Relaxed surfaces of Ti5Fe3 (Im-3m)

Miller indices refer to the conventional cell with roughly a = 6.0 Å. A slab's termination, or an adsorbate's site, needn't be the most stable one. Unless it was free, the lattice is the bulk crystal's, which may come from another functional.

A (110) slab (6 Fe and 10 Ti atoms, net moment 0.6 μB), relaxed in RPBE with the first 8 atoms held:
16
Lattice="5.2851 0 0 -1.7617 4.9828 0 0 0 21.1729" pbc="T T F"
Ti 0.841 1.189 6.072
Ti 2.683 3.794 6.072
Fe 3.486 1.272 6.31
Fe 0.037 3.711 6.31
Fe 0 0 8.258
Ti 2.643 0 8.258
Ti -0.881 2.491 8.258
Ti 1.762 2.491 8.258
Ti 0.868 1.228 10.484
Fe 3.543 1.232 10.455
Fe -0.019 3.751 10.455
Ti 2.655 3.755 10.484
Fe 1.762 2.491 12.426
Ti 2.643 0 12.467
Ti -0.881 2.491 12.467
Ti 0 0 12.987

A (110) slab (6 Fe and 10 Ti atoms, net moment 0.4 μB), relaxed in RPBE with the first 8 atoms held:
16
Lattice="5.2851 0 0 -1.7617 4.9828 0 0 0 21.1729" pbc="T T F"
Ti 0 0 5.755
Ti 2.643 0 6.253
Ti -0.881 2.491 6.253
Fe 1.762 2.491 6.293
Ti 0.881 1.246 8.258
Fe 3.523 1.246 8.258
Fe 0 3.737 8.258
Ti 2.643 3.737 8.258
Ti 2.643 0 10.426
Ti -0.881 2.491 10.426
Fe 0 0 10.468
Ti 1.762 2.491 10.569
Fe 3.476 1.279 12.384
Fe 0.047 3.704 12.384
Ti 0.83 1.174 12.673
Ti 2.694 3.809 12.673

A (110) slab with H added as an adsorbate (12 Fe, 1 H and 20 Ti atoms, net moment 1.6 μB), relaxed in RPBE with the first 16 atoms held:
33
Lattice="3.5234 4.9828 0 -7.0468 4.9828 0 0 0 21.1729" pbc="T T F"
Ti 0.841 1.189 6.072
Ti -2.603 3.794 6.072
Ti 2.683 3.794 6.072
Ti -0.921 6.172 6.072
Fe -1.799 1.272 6.31
Fe -5.248 3.711 6.31
Fe 0.037 3.711 6.31
Fe -3.56 6.255 6.31
Fe 0 0 8.258
Ti -3.523 2.491 8.258
Ti -0.881 2.491 8.258
Ti 1.762 2.491 8.258
Ti -4.404 4.983 8.258
Fe -1.762 4.983 8.258
Ti 0.881 4.983 8.258
Ti -2.643 7.474 8.258
Fe -1.745 1.234 10.453
Fe -5.303 3.749 10.482
Ti -2.637 3.76 10.481
Fe -0.023 3.753 10.454
Ti -6.17 6.208 10.48
Fe -3.503 6.214 10.461
Ti -0.901 6.216 10.481
Ti -4.386 8.73 10.48
Fe -3.48 2.461 12.433
Fe -5.281 7.471 12.422
Ti -0.873 2.525 12.459
Ti -4.405 4.979 12.513
Ti 0.851 4.964 12.459
Ti -2.639 7.476 12.513
Ti -0.021 0.015 12.897
Ti -1.766 4.986 12.964
H -5.627 3.979 13.742

A (110) slab with H added as an adsorbate (12 Fe, 1 H and 20 Ti atoms, net moment 1.5 μB), relaxed in RPBE with the first 16 atoms held:
33
Lattice="3.5234 4.9828 0 -7.0468 4.9828 0 0 0 21.1729" pbc="T T F"
Ti 0 0 5.755
Ti -1.762 4.983 5.755
Fe -3.523 2.491 6.293
Ti -0.881 2.491 6.253
Fe 1.762 2.491 6.293
Ti -4.404 4.983 6.253
Ti 0.881 4.983 6.253
Ti -2.643 7.474 6.253
Fe -1.762 1.246 8.258
Ti 0.881 1.246 8.258
Fe -5.285 3.737 8.258
Ti -2.643 3.737 8.258
Fe 0 3.737 8.258
Ti 2.643 3.737 8.258
Fe -3.523 6.229 8.258
Ti -0.881 6.229 8.258
Ti -0.889 2.497 10.411
Ti -4.412 4.985 10.431
Ti 0.873 4.989 10.411
Ti -2.647 7.481 10.431
Fe -0.009 0.007 10.467
Fe -1.752 4.976 10.468
Ti -3.538 2.502 10.583
Ti -5.272 7.465 10.557
Fe -1.834 1.297 12.305
Fe -5.258 3.718 12.377
Fe -0.017 3.749 12.388
Fe -3.563 6.256 12.358
Ti 0.757 1.24 12.654
Ti -2.547 3.8 12.659
Ti 2.607 3.856 12.654
Ti -0.908 6.117 12.659
H 0.905 3.097 13.606

A (110) slab with H added as an adsorbate (12 Fe, 1 H and 20 Ti atoms, net moment 1.6 μB), relaxed in RPBE with the first 16 atoms held:
33
Lattice="3.5234 4.9828 0 -7.0468 4.9828 0 0 0 21.1729" pbc="T T F"
Ti 0.841 1.189 6.072
Ti -2.603 3.794 6.072
Ti 2.683 3.794 6.072
Ti -0.921 6.172 6.072
Fe -1.799 1.272 6.31
Fe -5.248 3.711 6.31
Fe 0.037 3.711 6.31
Fe -3.56 6.255 6.31
Fe 0 0 8.258
Ti -3.523 2.491 8.258
Ti -0.881 2.491 8.258
Ti 1.762 2.491 8.258
Ti -4.404 4.983 8.258
Fe -1.762 4.983 8.258
Ti 0.881 4.983 8.258
Ti -2.643 7.474 8.258
Fe -1.744 1.233 10.458
Ti 0.863 1.227 10.471
Fe -0.011 3.745 10.464
Fe -5.307 3.753 10.455
Ti -2.635 3.755 10.484
Ti 2.654 3.76 10.471
Fe -3.505 6.215 10.459
Ti -0.896 6.215 10.484
Fe -3.535 2.5 12.432
Fe 1.741 2.506 12.41
Ti -0.884 2.486 12.469
Ti -4.404 5.005 12.478
Ti 0.885 4.988 12.469
Ti -2.664 7.467 12.478
Ti -0.012 0.008 12.954
Ti -1.75 4.974 12.962
H -4.271 6.757 13.537

A (110) slab with CH3 added as an adsorbate (1 C, 12 Fe, 3 H and 20 Ti atoms, net moment 1.6 μB), relaxed in RPBE with the first 16 atoms held:
36
Lattice="3.5234 4.9828 0 -7.0468 4.9828 0 0 0 21.1729" pbc="T T F"
Ti 0.841 1.189 6.072
Ti -2.603 3.794 6.072
Ti 2.683 3.794 6.072
Ti -0.921 6.172 6.072
Fe -1.799 1.272 6.31
Fe -5.248 3.711 6.31
Fe 0.037 3.711 6.31
Fe -3.56 6.255 6.31
Fe 0 0 8.258
Ti -3.523 2.491 8.258
Ti -0.881 2.491 8.258
Ti 1.762 2.491 8.258
Ti -4.404 4.983 8.258
Fe -1.762 4.983 8.258
Ti 0.881 4.983 8.258
Ti -2.643 7.474 8.258
Fe -1.738 1.229 10.446
Fe -0.026 3.756 10.444
Fe -5.303 3.75 10.501
Ti -2.65 3.771 10.483
Ti -6.155 6.2 10.475
Fe -3.501 6.213 10.475
Ti -0.915 6.224 10.483
Ti -4.373 8.719 10.475
Fe -3.466 2.451 12.42
Ti -0.872 2.517 12.438
Ti 0.86 4.966 12.438
Fe -5.28 7.471 12.407
Ti -4.406 4.991 12.574
Ti -2.651 7.474 12.574
Ti -0.012 0.008 12.878
Ti -1.76 4.982 12.941
C -5.692 4.025 14.45
H -4.723 4.408 14.84
H -2.205 7.967 14.84
H -6.464 4.57 15.046

A (110) slab with CH3 added as an adsorbate (1 C, 12 Fe, 3 H and 20 Ti atoms, net moment 1.5 μB), relaxed in RPBE with the first 16 atoms held:
36
Lattice="3.5234 4.9828 0 -7.0468 4.9828 0 0 0 21.1729" pbc="T T F"
Ti 0 0 5.755
Ti -1.762 4.983 5.755
Fe -3.523 2.491 6.293
Ti -0.881 2.491 6.253
Fe 1.762 2.491 6.293
Ti -4.404 4.983 6.253
Ti 0.881 4.983 6.253
Ti -2.643 7.474 6.253
Fe -1.762 1.246 8.258
Ti 0.881 1.246 8.258
Fe -5.285 3.737 8.258
Ti -2.643 3.737 8.258
Fe 0 3.737 8.258
Ti 2.643 3.737 8.258
Fe -3.523 6.229 8.258
Ti -0.881 6.229 8.258
Ti -0.882 2.482 10.443
Ti -4.401 4.986 10.411
Ti 0.89 4.988 10.443
Ti -2.645 7.47 10.411
Fe -7.043 4.98 10.481
Fe -1.753 4.977 10.464
Ti -3.522 2.49 10.554
Ti 1.755 2.497 10.587
Fe -5.222 3.693 12.324
Fe 0.057 3.697 12.342
Fe -3.576 6.265 12.354
Fe -1.842 1.302 12.473
Ti -2.609 3.8 12.651
Ti -6.176 6.109 12.72
Ti -0.929 6.176 12.651
Ti -4.295 8.769 12.72
C -0.8 0.567 14.283
H -1.713 1.212 14.463
H 0.001 1.08 14.863
H 2.506 4.622 14.862

A (110) slab (12 Fe and 20 Ti atoms, net moment 1.2 μB), relaxed in RPBE with the first 16 atoms held:
32
Lattice="3.5234 4.9828 0 -7.0468 4.9828 0 0 0 21.1729" pbc="T T F"
Ti 0.841 1.189 6.072
Ti -2.603 3.794 6.072
Ti 2.683 3.794 6.072
Ti -0.921 6.172 6.072
Fe -1.799 1.272 6.31
Fe -5.248 3.711 6.31
Fe 0.037 3.711 6.31
Fe -3.56 6.255 6.31
Fe 0 0 8.258
Ti -3.523 2.491 8.258
Ti -0.881 2.491 8.258
Ti 1.762 2.491 8.258
Ti -4.404 4.983 8.258
Fe -1.762 4.983 8.258
Ti 0.881 4.983 8.258
Ti -2.643 7.474 8.258
Fe -1.741 1.231 10.456
Ti 0.869 1.228 10.483
Fe -5.305 3.751 10.455
Ti -2.63 3.754 10.483
Fe -0.02 3.751 10.456
Ti 2.655 3.755 10.483
Fe -3.503 6.214 10.454
Ti -0.893 6.211 10.483
Fe -3.523 2.491 12.424
Fe -5.284 7.473 12.422
Ti -0.881 2.491 12.468
Ti -4.404 4.984 12.467
Ti 0.881 4.983 12.468
Ti -2.643 7.474 12.467
Ti 0 0 12.982
Ti -1.761 4.982 12.982
